Relaxed crystal structures

SrSn2Bi (P4/mmm), relaxed in r2SCAN+rVV10:
{"group": "P4/mmm", "cell": {"a": 4.811, "c": 5.09}, "sites": [["Sr", "1a", 0, 0, 0], ["Bi", "1c", 0.5, 0.5, 0], ["Sn", "2e", 0, 0.5, 0.5]]}

BaSn2Bi (R-3m), relaxed in r2SCAN+rVV10:
{"group": "R-3m", "cell": {"a": 7.329, "c": 25.16}, "sites": [["Ba", "3a", 0, 0, 0], ["Ba", "6c", 0, 0, 0.2148], ["Bi", "9e", 0.5, 0, 0], ["Sn", "18h", 0.4701, 0.5299, 0.2226]]}

SrSn2Bi (R-3m), relaxed in r2SCAN+rVV10:
{"group": "R-3m", "cell": {"a": 7.062, "c": 25.287}, "sites": [["Sr", "3a", 0, 0, 0], ["Sr", "6c", 0, 0, 0.2165], ["Bi", "9e", 0.5, 0, 0], ["Sn", "18h", 0.4774, 0.5226, 0.2216]]}

SrSn2Bi (R-3m), relaxed in r2SCAN:
{"group": "R-3m", "cell": {"a": 7.111, "c": 25.464}, "sites": [["Sr", "3a", 0, 0, 0], ["Sr", "6c", 0, 0, 0.2165], ["Bi", "9e", 0.5, 0, 0], ["Sn", "18h", 0.4762, 0.5238, 0.2217]]}

BaSn2Bi (R-3m), relaxed in r2SCAN+rVV10:
{"group": "R-3m", "cell": {"a": 7.313, "c": 50.489}, "sites": [["Ba", "6c", 0, 0, 0.3017], ["Ba", "6c", 0, 0, 0.0879], ["Ba", "6c", 0, 0, 0.1936], ["Bi", "18h", 0.1649, 0.8351, 0.0284], ["Sn", "18h", 0.4698, 0.5302, 0.0838], ["Sn", "18h", 0.1956, 0.8044, 0.1395]]}

SrSn2Bi (R-3m), relaxed in r2SCAN+rVV10:
{"group": "R-3m", "cell": {"a": 7.037, "c": 50.81}, "sites": [["Sr", "6c", 0, 0, 0.3029], ["Sr", "6c", 0, 0, 0.0875], ["Sr", "6c", 0, 0, 0.1939], ["Bi", "18h", 0.165, 0.835, 0.0292], ["Sn", "18h", 0.4767, 0.5233, 0.0842], ["Sn", "18h", 0.1882, 0.8118, 0.1398]]}

SrSn2Bi (R-3m), relaxed in r2SCAN+rVV10:
{"group": "R-3m", "cell": {"a": 4.578, "c": 44.087}, "sites": [["Sr", "6c", 0, 0, 0.0612], ["Sn", "6c", 0, 0, 0.3195], ["Sn", "6c", 0, 0, 0.1897], ["Bi", "6c", 0, 0, 0.4428]]}

SrSn2Bi (Cmcm), relaxed in r2SCAN+rVV10:
{"group": "Cmcm", "cell": {"a": 4.699, "b": 23.691, "c": 4.465}, "sites": [["Sr", "4c", 0, 0.4193, 0.25], ["Bi", "4c", 0, 0.0459, 0.25], ["Sn", "4c", 0, 0.8158, 0.25], ["Sn", "4c", 0, 0.6946, 0.25]]}

CaSn2Bi (Cmcm), relaxed in r2SCAN+rVV10:
{"group": "Cmcm", "cell": {"a": 4.547, "b": 22.832, "c": 4.421}, "sites": [["Ca", "4c", 0, 0.4221, 0.25], ["Bi", "4c", 0, 0.0495, 0.25], ["Sn", "4c", 0, 0.8188, 0.25], ["Sn", "4c", 0, 0.6921, 0.25]]}

SrPb2Bi (Cmcm), relaxed in r2SCAN+rVV10:
{"group": "Cmcm", "cell": {"a": 4.873, "b": 23.798, "c": 4.528}, "sites": [["Sr", "4c", 0, 0.4254, 0.25], ["Bi", "4c", 0, 0.048, 0.25], ["Pb", "4c", 0, 0.8243, 0.25], ["Pb", "4c", 0, 0.697, 0.25]]}
